Relaxed structures from a DFT study of an O vacancy near the interface of amorphous HfO2 on amorphous InGaZn4O7

They can include metastable forms and reference structures, such as a clean host or a free molecule. Learned potentials proposed many of the starting structures, and made any amorphous part.

A periodic cell (Ga11Hf40In11O156Zn44, charge +1, net moment 1 μB), relaxed in r2SCAN:
262
Lattice="11 0 0 0 11 0 0 0 26.5684" pbc="T T T"
O 4.387 8.545 0.09
O 2.889 6.41 0.639
O 10.893 7.087 0.582
In 1.52 2.54 0.775
O 9.703 9.489 0.917
O 6.729 8.956 0.96
Zn 0.114 10.807 1.102
Zn 7.318 7.106 1.167
O 1.874 9.957 1.234
O 6.163 5.533 1.299
Zn 5.87 1.773 1.434
O 1.212 4.459 1.407
Zn 2.855 8.339 1.438
O 5.156 10.96 1.5
In 7.963 10.496 1.616
O 10.87 1.59 1.988
Zn 4.42 5.997 1.962
Zn 3.3 0.04 2.093
Zn 10.154 7.924 2.227
O 7.798 1.451 2.268
O 2.638 1.855 2.401
O 5.412 3.24 2.559
Zn 5.511 9.148 2.588
Ga 9.302 2.365 2.75
O 8.919 4.135 2.651
Zn 6.945 4.359 2.687
O 8.408 7.258 2.808
O 4.199 7.789 2.831
Zn 1.46 5.166 3.156
O 3.441 5.402 3.565
O 0.126 6.518 3.639
O 7.042 9.966 3.604
Zn 0.984 1.846 3.678
In 3.745 3.205 3.718
O 10.272 9.181 3.92
O 3.996 10.574 3.953
In 9.067 5.707 4.128
Zn 5.785 0.272 4.388
O 1.718 3.524 4.382
O 9.966 1.884 4.485
O 2.192 8.381 4.513
Zn 8.221 8.713 4.499
O 7.116 4.891 4.593
Ga 3.587 7.024 4.598
Zn 10.164 10.955 4.725
Ga 0.422 7.96 4.773
O 5.039 2.082 5.03
O 1.301 0.322 5.069
Ga 2.756 10.039 5.147
Zn 6.408 3.372 5.471
O 5.074 7.409 5.631
O 8.32 7.205 5.692
Zn 1.087 4.689 5.868
O 10.096 4.978 5.872
Zn 6.566 6.181 6.045
Zn 9.601 3.074 6.09
O 8.928 10.395 6.114
O 2.427 6.122 6.155
O 6.027 10.856 6.378
Ga 1.238 1.361 6.631
O 0.155 7.96 6.592
O 7.808 2.43 6.711
Zn 5.39 8.983 6.706
Zn 4.717 1.33 6.782
Ga 7.713 0.517 6.925
O 0.497 3 6.905
O 5.459 4.566 6.853
O 3.281 9.483 6.87
Zn 3.769 5.309 7.33
In 9.545 6.581 7.349
O 2.898 1.128 7.412
Zn 10.231 9.587 7.383
Zn 2.042 7.712 7.526
O 0.195 0.29 7.729
O 7.761 5.52 8.005
O 6.412 8.36 8.302
In 6.672 3.685 8.408
O 5.3 2.062 8.498
Ga 2.696 10.471 8.471
O 7.763 0.31 8.745
Zn 0.735 3.923 8.677
O 2.709 4.139 8.708
O 3.577 6.943 8.706
O 10.865 5.665 8.783
O 9.474 8.425 8.791
O 1.543 9.078 8.942
Zn 3.394 2.383 9.204
Ga 0.297 0.987 9.442
Zn 4.698 8.395 9.391
Zn 5.794 0.598 9.646
In 6.819 6.515 9.566
O 4.253 10.283 9.581
O 10.74 2.669 9.81
In 7.76 9.398 9.783
O 2.095 0.815 9.865
O 5.449 4.935 10.013
In 3.392 5.532 10.245
Zn 8.343 1.43 10.396
O 7.425 3.17 10.442
In 10.988 8.982 10.367
O 10.189 10.96 10.436
Ga 10.39 5.928 10.507
O 6.142 8.093 10.825
O 8.518 6.163 10.864
O 7.003 0.074 11.105
O 4.183 2.07 11.054
O 0.483 7.18 11.341
Zn 5.615 3.417 11.369
In 3.363 0.017 11.505
O 8.989 8.953 11.518
Zn 8.44 4.33 11.656
O 2.387 4.532 11.747
Zn 10.817 2.685 11.765
O 10.446 4.598 11.813
O 3.818 6.98 11.931
O 1.7 9.78 12.072
Zn 9.41 10.728 12.244
O 9.097 1.711 12.345
Zn 2.765 2.709 12.335
Zn 2.119 7.899 12.254
Zn 8.397 7.403 12.451
Ga 5.223 8.072 12.504
O 4.801 9.902 12.592
Zn 6.432 10.97 12.927
O 1.048 1.929 13.013
O 5.139 4.115 13.197
Zn 0.373 5.624 13.214
Zn 3.418 5.266 13.257
O 6.646 7.128 13.367
O 3.647 1.091 13.568
O 8.141 4.253 13.617
Zn 1.13 10.956 13.724
O 6.513 1.757 13.85
Ga 8.254 2.402 13.875
O 1.993 6.62 13.893
O 9.657 6.679 13.861
O 10.285 10.08 13.853
Zn 6.423 5.231 14.022
O 7.269 9.759 14.277
O 2.935 3.521 14.375
Zn 10.533 8.262 14.519
O 4.606 8.317 14.602
Zn 4.126 10.379 14.577
Hf 4.754 2.388 14.703
O 10.811 4.318 14.763
Hf 1.164 2.848 14.99
O 2.249 9.785 15.006
O 9.272 1.572 15.199
Hf 6.666 8.058 15.334
Hf 9.18 5.327 15.398
Hf 2.685 7.807 15.445
Hf 8.869 10.453 15.373
O 1.033 0.998 15.621
O 7.024 6.024 15.794
O 8.657 8.343 15.938
O 4.849 0.748 16.049
O 0.682 7.71 16.014
O 4.996 3.837 16.2
O 8.118 3.771 16.203
O 3.922 6.511 16.487
O 10.41 9.937 16.53
O 7.608 0.363 16.659
O 1.807 3.525 16.818
Hf 1.378 10.448 16.947
O 5.863 8.809 17.011
Hf 8.781 2.077 17.22
O 9.74 6.035 17.198
O 2.8 8.867 17.307
Hf 3.387 4.706 17.401
Hf 6.627 4.524 17.483
Hf 10.244 8.018 17.499
Hf 5.854 0.093 17.722
O 10.174 3.488 17.948
O 2.003 0.88 18.113
Hf 4.348 7.929 18.16
O 10.154 0.975 18.256
O 7.239 2.779 18.342
Hf 0.881 2.428 18.559
O 0.387 9.405 18.63
O 4.937 4.362 18.655
O 7.602 5.763 18.775
O 3.024 6.282 18.756
O 8.775 8.607 18.864
O 4.682 9.866 18.895
O 7.443 0.242 19.115
O 5.054 1.462 19.194
O 2.432 3.779 19.193
Hf 9.575 5.104 19.206
O 0.266 6.855 19.341
Hf 9.332 10.589 19.594
O 5.563 7.414 19.782
Hf 4.176 3.152 20.197
Hf 7.636 7.617 20.245
Hf 1.783 5.586 20.281
Hf 7.238 1.953 20.446
O 8.702 3.606 20.372
O 0.116 4.366 20.358
Hf 1.02 8.718 20.408
O 0.661 1.826 20.466
O 2.384 10.244 20.601
Hf 4.325 10.914 20.554
O 9.038 1.129 20.865
O 8.994 6.349 20.951
O 5.905 3.418 21.115
O 2.564 7.497 21.061
O 10.841 10.266 21.051
O 8.314 9.46 21.249
O 3.354 1.597 21.263
O 6.121 0.486 21.445
O 3.405 4.775 21.388
Hf 10.149 2.773 21.532
Hf 4.667 7.299 21.689
O 4.728 9.378 21.827
Hf 1.557 0.65 21.907
O 6.707 7.892 22.136
O 10.949 7.932 22.078
O 1.198 5.732 22.396
O 5.691 5.82 22.61
Hf 6.613 9.946 22.644
O 7.692 2.443 22.666
O 1.379 2.956 22.753
Hf 9.96 6.109 22.775
Hf 9.941 9.802 22.886
O 10.752 1.007 22.958
Hf 6.419 4.009 23.047
O 10.114 4.057 23.085
O 1.494 9.666 23.069
Hf 2.648 4.333 23.267
Hf 1.644 7.592 23.374
O 3.688 7.413 23.45
O 4.492 3.378 23.587
O 8.113 5.423 23.577
O 8.265 10.749 23.565
O 8.937 8.003 23.681
O 2.339 0.879 23.838
Hf 7.013 7.055 24.149
O 5.691 0.586 24.235
Hf 0.408 2.303 24.52
O 6.138 8.913 24.479
Hf 7.685 1.4 24.612
O 10.976 6.728 24.564
Hf 4.051 1.766 24.847
O 2.39 5.689 24.761
O 10.668 9.714 24.836
Zn 9.058 4.038 24.887
O 7.083 3.446 25.011
O 9.472 2.042 25.103
Hf 1.805 10.32 25.101
O 5.564 6.02 25.241
O 2.328 3.009 25.318
O 2.079 8.309 25.268
Hf 3.873 7.072 25.496
O 10.937 4.08 25.636
Hf 9.828 8.095 25.715
O 3.651 10.95 25.783
O 8.114 7.09 25.931
O 0.829 0.909 26.069
Hf 5.555 10.124 26.095
O 7.272 0.332 26.303
Zn 5.855 4.32 26.328
Hf 1.022 5.647 26.347
O 4.937 2.576 26.419

A periodic cell (Ga11Hf40In11O156Zn44, charge +2), relaxed in r2SCAN:
262
Lattice="11 0 0 0 11 0 0 0 26.5684" pbc="T T T"
O 4.374 8.569 0.128
O 10.913 7.103 0.568
O 2.902 6.456 0.669
In 1.539 2.521 0.775
O 6.75 8.948 0.946
O 9.711 9.491 0.914
Zn 7.337 7.097 1.145
Zn 0.134 10.805 1.06
O 6.17 5.532 1.301
Zn 5.898 1.776 1.425
O 1.285 4.451 1.433
O 1.862 9.965 1.384
Zn 2.845 8.353 1.466
O 5.178 10.961 1.525
In 7.978 10.497 1.602
O 10.893 1.589 1.986
Zn 4.431 6.017 1.962
Zn 3.321 0.042 2.123
Zn 10.171 7.941 2.206
O 7.821 1.445 2.275
O 2.66 1.862 2.415
O 5.443 3.228 2.575
O 8.939 4.132 2.648
Zn 5.533 9.141 2.567
Ga 9.326 2.363 2.736
Zn 6.964 4.363 2.676
O 8.431 7.252 2.8
O 4.224 7.795 2.861
Zn 1.493 5.166 3.179
O 3.47 5.404 3.584
O 0.147 6.51 3.647
O 7.061 9.959 3.6
Zn 1.007 1.843 3.674
In 3.765 3.205 3.712
O 10.274 9.175 3.932
O 4.012 10.584 3.987
In 9.092 5.701 4.118
Zn 5.806 0.263 4.383
O 1.747 3.514 4.407
O 9.984 1.885 4.481
O 2.204 8.377 4.538
Zn 8.231 8.679 4.452
O 7.142 4.888 4.593
Ga 3.611 7.035 4.599
Zn 10.165 10.954 4.716
Ga 0.431 7.957 4.775
O 5.056 2.078 5.035
O 1.309 0.322 5.078
Ga 2.761 10.04 5.154
Zn 6.416 3.372 5.452
O 8.335 7.202 5.687
O 5.079 7.4 5.669
Zn 1.097 4.682 5.877
O 10.107 4.973 5.875
Zn 6.584 6.178 6.036
Zn 9.608 3.071 6.078
O 8.954 10.433 6.136
O 2.426 6.119 6.17
O 6.045 10.857 6.384
Ga 1.247 1.359 6.634
O 0.157 7.959 6.596
O 7.815 2.442 6.719
Zn 5.405 8.992 6.707
Zn 4.724 1.32 6.777
O 5.47 4.563 6.844
Ga 7.721 0.529 6.941
O 0.495 2.99 6.912
O 3.286 9.489 6.88
Zn 3.787 5.317 7.316
In 9.552 6.581 7.344
O 2.908 1.137 7.422
Zn 10.233 9.587 7.382
Zn 2.051 7.712 7.522
O 0.238 0.269 7.745
O 7.761 5.527 8.003
O 6.421 8.369 8.31
In 6.673 3.691 8.399
O 5.315 2.064 8.486
Ga 2.686 10.471 8.473
Zn 0.743 3.92 8.679
O 2.716 4.137 8.691
O 3.596 6.94 8.701
O 7.769 0.32 8.759
O 10.854 5.651 8.781
O 9.469 8.425 8.788
O 1.553 9.062 8.952
Zn 3.399 2.382 9.192
Ga 0.298 0.984 9.449
Zn 4.698 8.399 9.394
In 6.825 6.523 9.563
O 4.247 10.282 9.581
Zn 5.764 0.627 9.685
O 10.746 2.668 9.809
In 7.755 9.409 9.783
O 2.095 0.813 9.874
O 5.46 4.937 9.995
In 3.403 5.528 10.23
Zn 8.327 1.426 10.405
O 7.424 3.173 10.428
In 10.986 8.981 10.364
O 10.189 10.954 10.437
Ga 10.386 5.919 10.506
O 6.137 8.084 10.824
O 8.514 6.157 10.859
O 4.209 2.042 11.025
O 6.986 0.068 11.111
O 0.474 7.176 11.321
Zn 5.61 3.415 11.357
O 8.978 8.954 11.508
In 3.347 10.995 11.503
Zn 8.436 4.326 11.656
O 2.412 4.488 11.703
Zn 10.808 2.681 11.764
O 10.446 4.594 11.816
O 3.804 6.972 11.906
O 1.68 9.76 12.057
Zn 2.103 7.881 12.247
Zn 9.406 10.726 12.245
O 9.083 1.71 12.335
Zn 2.763 2.676 12.323
Zn 8.387 7.406 12.446
Ga 5.207 8.057 12.505
O 4.788 9.888 12.585
Zn 6.416 10.96 12.935
O 1.028 1.908 13.009
O 5.115 4.106 13.17
Zn 3.387 5.24 13.24
Zn 0.334 5.622 13.243
O 6.637 7.12 13.356
O 3.62 1.079 13.528
O 8.123 4.244 13.605
Zn 1.107 10.938 13.72
O 6.497 1.755 13.84
O 9.648 6.677 13.844
Ga 8.241 2.395 13.873
O 1.98 6.595 13.868
O 10.262 10.075 13.854
Zn 6.402 5.218 13.994
O 7.247 9.753 14.284
O 2.9 3.507 14.357
O 4.585 8.292 14.579
Zn 10.495 8.26 14.557
Zn 4.103 10.363 14.568
Hf 4.728 2.374 14.687
O 10.781 4.316 14.783
Hf 1.133 2.836 14.98
O 2.22 9.768 14.986
O 9.268 1.56 15.188
Hf 6.646 8.042 15.334
Hf 9.15 5.356 15.409
Hf 2.663 7.789 15.43
Hf 8.852 10.426 15.387
O 1.019 0.993 15.64
O 6.995 5.996 15.768
O 8.64 8.304 15.909
O 4.822 0.727 16.014
O 0.67 7.647 16.007
O 4.95 3.827 16.157
O 8.135 3.766 16.199
O 3.89 6.495 16.479
O 10.41 9.877 16.517
O 7.6 0.365 16.654
O 1.78 3.484 16.825
Hf 1.365 10.43 16.946
O 5.832 8.798 17.006
Hf 8.779 2.071 17.201
O 9.708 6.015 17.218
O 2.777 8.856 17.283
Hf 6.574 4.473 17.426
Hf 3.317 4.723 17.405
Hf 10.281 7.97 17.544
Hf 5.823 0.079 17.712
O 2.009 0.834 18.146
O 10.152 3.484 18.077
O 10.151 0.946 18.217
Hf 4.316 7.925 18.167
O 7.19 2.718 18.281
Hf 0.862 2.371 18.538
O 4.864 4.313 18.614
O 0.382 9.42 18.644
O 7.519 5.692 18.711
O 2.994 6.284 18.753
O 8.766 8.597 18.835
O 4.631 9.867 18.891
O 7.383 0.164 19.097
O 5.056 1.457 19.197
O 2.279 3.833 19.246
Hf 9.432 5.101 19.235
O 0.27 6.885 19.299
Hf 9.303 10.56 19.57
O 5.534 7.43 19.79
Hf 4.124 3.202 20.201
Hf 1.727 5.635 20.312
Hf 7.586 7.72 20.272
Hf 7.145 1.909 20.368
O 8.57 3.597 20.357
Hf 1.004 8.768 20.439
O 0.546 1.98 20.49
O 2.339 10.3 20.619
Hf 4.288 10.926 20.552
O 10.843 4.672 20.74
O 8.953 1.109 20.798
O 8.868 6.391 20.92
O 2.545 7.522 21.028
O 5.864 3.382 21.114
O 10.784 10.3 21.051
O 3.298 1.636 21.187
O 8.271 9.478 21.225
O 3.444 4.843 21.36
O 6.069 0.51 21.47
Hf 9.945 2.74 21.585
Hf 4.651 7.302 21.703
O 4.685 9.392 21.835
Hf 1.513 0.741 21.885
O 10.908 7.874 22.037
O 6.662 7.939 22.161
O 1.298 5.745 22.448
O 7.81 2.491 22.639
O 5.727 5.828 22.617
Hf 10.076 5.928 22.574
Hf 6.555 9.987 22.706
O 1.531 2.98 22.816
Hf 9.915 9.805 22.91
O 10.742 1.082 22.967
Hf 6.474 4.02 23
O 1.381 9.668 23.02
O 10.195 3.924 23.226
Hf 2.753 4.388 23.285
O 3.639 7.358 23.439
Hf 1.592 7.612 23.392
O 8.208 5.448 23.487
O 8.255 10.825 23.525
O 4.557 3.383 23.595
O 2.443 0.816 23.746
O 8.861 8.169 23.741
Hf 7.061 7.057 24.125
O 5.699 0.559 24.233
Hf 0.388 2.415 24.515
O 10.942 6.723 24.491
O 6.086 8.889 24.506
Hf 7.71 1.427 24.645
Hf 4.063 1.768 24.845
O 2.416 5.668 24.839
O 10.67 9.74 24.849
O 7.112 3.498 24.975
Zn 9.055 4.107 24.954
Hf 1.793 10.364 25.03
O 9.468 2.058 25.169
O 5.572 6.057 25.245
O 2.091 8.36 25.247
O 2.346 2.968 25.35
Hf 3.881 7.106 25.498
O 10.928 4.1 25.726
Hf 9.829 8.086 25.675
O 3.633 10.979 25.813
O 8.147 7.017 25.92
O 0.834 0.917 26.034
Hf 5.54 10.13 26.106
O 7.269 0.341 26.308
Zn 5.857 4.349 26.295
O 5.005 2.575 26.398
Hf 1.045 5.649 26.394

A periodic cell (Ga11Hf40In11O156Zn44, charge +2), relaxed in r2SCAN:
262
Lattice="11 0 0 0 11 0 0 0 26.5684" pbc="T T T"
O 4.368 8.587 0.133
O 10.902 7.128 0.588
O 2.913 6.482 0.664
In 1.563 2.522 0.811
O 9.712 9.521 0.903
O 6.744 8.979 0.95
Zn 0.167 10.805 1.078
Zn 7.328 7.128 1.158
O 6.17 5.56 1.309
Zn 5.896 1.794 1.443
O 1.322 4.462 1.469
Zn 2.849 8.37 1.482
O 1.849 9.965 1.541
In 7.978 10.524 1.601
O 5.169 10.98 1.551
O 10.913 1.602 1.989
Zn 4.426 6.034 1.966
Zn 3.328 0.046 2.192
Zn 10.179 7.969 2.223
O 7.831 1.464 2.288
O 2.675 1.871 2.454
O 5.454 3.25 2.594
O 8.951 4.147 2.64
Zn 5.538 9.157 2.582
Ga 9.343 2.378 2.733
Zn 6.976 4.383 2.676
O 8.437 7.265 2.801
O 4.238 7.806 2.876
Zn 1.502 5.172 3.219
O 3.482 5.416 3.598
O 7.083 9.968 3.599
Zn 1.017 1.85 3.699
In 3.78 3.221 3.736
O 0.153 6.516 3.659
O 10.284 9.177 3.941
O 4.043 10.569 4.032
In 9.103 5.707 4.119
Zn 5.838 0.26 4.398
O 1.764 3.521 4.432
O 10.001 1.889 4.475
Zn 8.235 8.678 4.454
O 7.159 4.885 4.6
Ga 3.631 7.039 4.613
O 2.219 8.368 4.571
Zn 10.173 10.958 4.716
Ga 0.441 7.96 4.788
O 5.072 2.065 5.034
O 1.326 0.316 5.093
Ga 2.774 10.03 5.182
Zn 6.427 3.363 5.444
O 8.339 7.202 5.684
O 5.091 7.394 5.69
Zn 1.1 4.677 5.903
O 10.111 4.963 5.874
Zn 9.617 3.062 6.078
Zn 6.591 6.164 6.052
O 8.97 10.45 6.144
O 2.43 6.107 6.197
O 6.07 10.835 6.396
O 0.158 7.952 6.605
Ga 1.257 1.337 6.656
O 7.83 2.434 6.721
Zn 5.411 8.982 6.737
Zn 4.732 1.283 6.763
O 5.466 4.543 6.836
O 0.499 2.966 6.913
O 3.306 9.487 6.909
Ga 7.731 0.525 6.973
Zn 3.797 5.306 7.342
In 9.546 6.571 7.339
O 2.922 1.126 7.449
Zn 10.221 9.574 7.381
Zn 2.051 7.68 7.541
O 0.288 0.216 7.769
O 7.744 5.531 7.997
O 6.409 8.349 8.345
O 5.353 2.037 8.445
In 6.694 3.672 8.377
Ga 2.689 10.444 8.502
Zn 0.738 3.889 8.683
O 2.712 4.117 8.725
O 3.594 6.897 8.724
O 7.807 0.295 8.784
O 10.844 5.619 8.755
O 9.45 8.4 8.777
O 1.58 9.018 8.975
Zn 3.424 2.356 9.139
Zn 4.678 8.353 9.434
Ga 0.321 0.933 9.475
In 6.813 6.506 9.584
O 4.247 10.238 9.628
Zn 5.722 0.661 9.744
O 10.754 2.617 9.786
In 7.725 9.386 9.8
O 2.115 0.777 9.918
O 5.462 4.907 9.987
In 3.406 5.492 10.268
In 10.97 8.925 10.33
Zn 8.319 1.364 10.432
O 7.438 3.126 10.4
Ga 10.37 5.897 10.476
O 10.221 10.896 10.458
O 4.294 1.973 10.932
O 8.507 6.123 10.856
O 6.084 8.046 10.869
O 6.937 0.007 11.124
Zn 5.632 3.385 11.312
O 0.485 7.135 11.268
O 8.976 8.915 11.504
In 3.378 10.894 11.534
Zn 8.46 4.267 11.617
Zn 10.815 2.637 11.739
O 10.461 4.546 11.747
O 2.444 4.402 11.756
O 3.771 6.911 11.921
O 1.681 9.706 12.085
Zn 2.779 2.569 12.15
O 9.13 1.63 12.319
Zn 2.067 7.816 12.282
Zn 9.442 10.657 12.272
Zn 8.395 7.376 12.459
Ga 5.18 7.951 12.59
O 4.742 9.789 12.795
O 1.091 1.876 12.929
Zn 6.477 10.81 12.972
O 5.098 4.089 13.121
Zn 0.339 5.51 13.204
Zn 3.345 5.176 13.312
O 3.656 1.161 13.406
O 6.682 7.109 13.363
O 8.168 4.137 13.544
Zn 1.111 10.719 13.728
O 6.579 1.683 13.779
O 1.903 6.526 13.848
O 9.681 6.6 13.814
Ga 8.331 2.313 13.888
Zn 6.486 5.17 13.872
O 10.201 10.025 13.934
O 7.247 9.688 14.347
Hf 4.84 2.394 14.546
Zn 10.362 8.195 14.572
Zn 4.049 10.484 14.621
O 2.923 3.519 14.735
O 10.842 4.17 14.676
O 4.562 7.801 14.656
Hf 1.075 2.6 14.911
O 2.38 9.619 14.976
O 9.402 1.599 15.231
Hf 9.236 5.228 15.366
Hf 6.584 7.888 15.446
O 1.072 0.708 15.478
O 7.254 5.915 15.536
Hf 2.65 7.581 15.479
Hf 8.807 10.436 15.464
O 4.714 0.882 15.96
O 5.163 3.81 16.015
O 0.636 7.937 16.021
O 8.631 8.319 15.992
O 8.127 3.793 16.248
O 7.528 0.604 16.528
O 2.847 5.963 16.626
O 10.287 9.992 16.747
O 1.566 3.054 16.835
O 5.901 9.351 16.835
Hf 3.274 4.161 16.928
Hf 1.366 10.205 16.874
O 9.749 6.007 17.119
O 5.637 6.793 17.071
Hf 8.677 2.173 17.312
O 2.958 8.673 17.285
Hf 6.521 4.846 17.374
Hf 10.195 7.955 17.544
Hf 5.826 0.334 17.623
O 1.87 0.637 18.117
Hf 4.727 8.244 18.074
O 10.144 3.517 18.168
O 10.083 1.018 18.333
O 7.146 2.964 18.36
O 4.705 4.428 18.427
Hf 0.774 2.23 18.575
O 0.569 9.139 18.626
O 7.638 5.866 18.794
O 8.779 8.655 18.911
O 4.823 10.087 18.93
O 7.433 0.416 18.997
O 2.199 3.938 19.144
O 5.015 1.633 19.181
Hf 9.489 5.131 19.241
O 0.172 6.586 19.236
Hf 9.217 10.637 19.629
O 5.564 7.528 19.82
Hf 4.106 3.355 20.083
Hf 7.611 7.699 20.304
Hf 7.13 2.08 20.362
Hf 1.56 5.528 20.38
O 8.56 3.655 20.45
Hf 1.122 8.841 20.472
Hf 4.317 0.092 20.562
O 0.507 2.032 20.572
O 2.628 7.399 20.617
O 2.386 10.369 20.652
O 8.884 1.146 20.905
O 10.783 4.653 20.905
O 8.887 6.419 21.012
O 10.791 10.339 21.018
O 3.243 1.774 21.106
O 5.811 3.505 21.112
O 3.358 4.843 21.346
O 8.238 9.545 21.256
O 6.082 0.599 21.454
Hf 9.892 2.76 21.673
Hf 4.614 7.401 21.678
O 4.675 9.48 21.823
Hf 1.523 0.819 21.899
O 10.951 7.892 22.033
O 6.648 7.993 22.177
O 1.289 5.803 22.475
O 5.65 5.898 22.596
Hf 10.022 5.952 22.644
O 7.75 2.558 22.697
Hf 6.537 10.048 22.692
O 1.504 3.022 22.884
Hf 9.896 9.848 22.884
O 10.761 1.077 23.034
Hf 6.43 4.098 23.023
O 1.424 9.673 22.995
O 10.152 3.947 23.329
Hf 2.745 4.433 23.287
O 3.525 7.416 23.381
O 8.138 5.476 23.509
Hf 1.487 7.64 23.504
O 4.535 3.439 23.64
O 8.243 10.849 23.563
O 2.525 0.838 23.707
O 8.873 8.167 23.725
Hf 7.032 7.116 24.121
O 5.679 0.606 24.243
O 6.047 8.935 24.503
Hf 0.349 2.463 24.577
O 10.896 6.716 24.553
Hf 7.677 1.469 24.662
O 10.692 9.713 24.803
Hf 4.058 1.809 24.873
O 2.38 5.708 24.854
O 7.09 3.544 25.02
Zn 9.011 4.128 25.038
Hf 1.803 10.415 24.979
O 9.438 2.069 25.22
O 5.538 6.09 25.225
O 2.073 8.418 25.307
O 2.317 2.977 25.402
Hf 3.858 7.151 25.477
Hf 9.803 8.121 25.702
O 3.61 0.009 25.838
O 10.89 4.121 25.811
O 8.115 7.07 25.922
O 0.833 0.909 26.031
Hf 5.519 10.161 26.124
O 7.234 0.382 26.329
Zn 5.837 4.386 26.316
O 4.987 2.608 26.434
Hf 1.038 5.659 26.447
